Relaxed surfaces of SrCuScTe3 (Pnma)

Miller indices refer to the conventional cell with roughly a = 11.0 Å, b = 4.3 Å, c = 14.4 Å. A slab's termination, or an adsorbate's site, needn't be the most stable one. Unless it was free, the lattice is the bulk crystal's, which may come from another functional.

A (101) slab (8 Cu, 8 Sc, 8 Sr and 24 Te atoms), relaxed in r2SCAN:
48
Lattice="4.2565 0 0 0 18.108 0 0 0 33.4855" pbc="T T F"
Te 3.192 0.433 8.413
Cu 1.064 1.773 8.606
Te 1.064 4.316 8.611
Te 3.192 13.815 9.339
Sc 3.192 3.016 10.108
Te 3.192 9.919 10.057
Sr 1.064 16.652 10.124
Sc 1.064 11.964 10.175
Sr 1.064 7.384 10.468
Te 1.064 1.755 11.904
Te 3.192 5.422 11.918
Cu 3.192 13.843 11.923
Te 3.192 16.319 12.741
Cu 1.064 4.197 12.788
Te 1.064 12.594 12.924
Te 1.064 8.25 13.939
Sc 1.064 15.211 14.41
Sr 3.192 1.833 14.477
Sc 3.192 6.276 14.68
Sr 3.192 10.72 14.763
Te 1.064 4.361 15.382
Te 1.064 17.711 15.95
Te 3.192 14.039 16.111
Cu 1.064 8.262 16.553
Cu 3.192 16.536 16.932
Te 1.064 10.759 17.374
Te 3.192 7.087 17.536
Te 3.192 2.328 18.104
Sr 1.064 14.077 18.722
Sc 1.064 0.414 18.805
Sr 1.064 4.857 19.009
Sc 3.192 9.587 19.075
Te 3.192 16.548 19.547
Te 3.192 12.203 20.561
Cu 3.192 2.493 20.698
Te 1.064 8.479 20.745
Te 1.064 1.268 21.568
Te 3.192 4.935 21.581
Cu 1.064 10.955 21.563
Sr 3.192 17.414 23.018
Sc 3.192 12.834 23.311
Sc 1.064 3.674 23.377
Sr 3.192 8.146 23.361
Te 1.064 14.879 23.428
Te 1.064 10.983 24.147
Te 3.192 2.374 24.874
Cu 3.192 4.917 24.88
Te 1.064 6.257 25.073

A (001) slab (4 Cu, 4 Sc, 4 Sr and 12 Te atoms), relaxed in r2SCAN:
24
Lattice="4.2565 0 0 0 11.0065 0 0 0 29.5993" pbc="T T F"
Sr 3.192 8.211 8.493
Te 1.064 10.446 9.239
Te 1.064 5.985 9.257
Te 3.192 2.707 10.086
Cu 1.064 8.225 10.746
Sc 3.192 0.133 11.248
Sc 3.192 5.272 11.263
Cu 1.064 2.725 11.624
Te 3.192 8.212 12.213
Te 1.064 0.602 13.195
Te 1.064 4.827 13.212
Sr 3.192 2.706 14.794
Sr 1.064 8.3 14.805
Te 3.192 6.18 16.388
Te 3.192 10.404 16.404
Te 1.064 2.794 17.387
Cu 3.192 8.282 17.975
Sc 1.064 5.735 18.337
Sc 1.064 10.874 18.352
Cu 3.192 2.782 18.854
Te 1.064 8.299 19.514
Te 3.192 5.022 20.343
Te 3.192 0.561 20.361
Sr 1.064 2.796 21.106

A (100) slab (4 Cu, 4 Sc, 4 Sr and 12 Te atoms), relaxed in r2SCAN with the first 8 atoms held:
24
Lattice="4.2565 0 0 0 14.379 0 0 0 26.609" pbc="T T F"
Te 3.192 12.762 11.267
Te 3.192 2.499 13.203
Sr 3.192 7.1 13.195
Cu 1.064 4.032 13.258
Te 1.064 9.688 13.406
Cu 3.192 11.221 13.351
Sr 1.064 14.289 13.414
Te 1.064 5.573 15.342
Te 3.192 4.831 7.418
Cu 1.064 3.722 8.221
Sr 1.064 7.095 8.421
Te 3.192 9.293 9.543
Te 1.064 1.697 9.697
Sc 3.192 3.524 10.231
Sc 1.064 10.821 10.863
Te 1.064 5.536 11.179
Te 3.192 12.725 15.43
Sc 3.192 3.631 15.746
Sc 1.064 10.713 16.378
Te 3.192 8.886 16.912
Te 1.064 2.104 17.066
Sr 3.192 14.285 18.188
Cu 3.192 10.912 18.388
Te 1.064 12.02 19.191

A (201) slab (8 Cu, 8 Sc, 8 Sr and 24 Te atoms), relaxed in r2SCAN with the first 20 atoms held:
48
Lattice="4.2565 0 0 0 30.7923 0 0 0 25.5396" pbc="T T F"
Te 1.064 25.544 11.188
Te 1.064 3.379 11.308
Sc 3.192 1.322 11.377
Cu 3.192 9.513 11.372
Sc 3.192 16.765 11.359
Te 1.064 30.08 11.525
Cu 3.192 24.093 11.685
Te 1.064 8.101 11.971
Sr 3.192 5.608 12.7
Te 1.064 15.187 12.681
Sr 1.064 21.25 12.84
Te 3.192 11.671 12.858
Te 3.192 18.757 13.568
Cu 1.064 2.765 13.855
Te 3.192 27.571 14.015
Sc 1.064 10.093 14.18
Cu 1.064 17.345 14.167
Te 3.192 23.479 14.232
Sc 1.064 25.536 14.162
Te 3.192 1.314 14.352
Te 3.192 25.304 7.783
Te 3.192 1.306 8.203
Sr 1.064 3.914 8.157
Te 3.192 6.301 8.516
Te 3.192 10.21 8.842
Te 3.192 14.72 9.021
Sc 1.064 23.801 9.025
Sc 1.064 8.282 9.191
Cu 1.064 0.901 9.53
Cu 1.064 15.982 9.51
Sr 3.192 27.731 10.141
Te 1.064 18.39 10.185
Te 3.192 22.013 10.188
Sr 1.064 12.587 10.405
Sr 3.192 14.271 15.134
Te 1.064 4.845 15.352
Te 3.192 8.468 15.354
Sr 1.064 29.919 15.399
Cu 3.192 10.876 16.03
Cu 3.192 25.957 16.009
Sc 3.192 18.576 16.348
Sc 3.192 3.057 16.515
Te 1.064 12.138 16.518
Te 1.064 16.648 16.698
Te 1.064 20.557 17.024
Te 1.064 25.552 17.336
Sr 3.192 22.944 17.383
Te 1.064 1.554 17.757
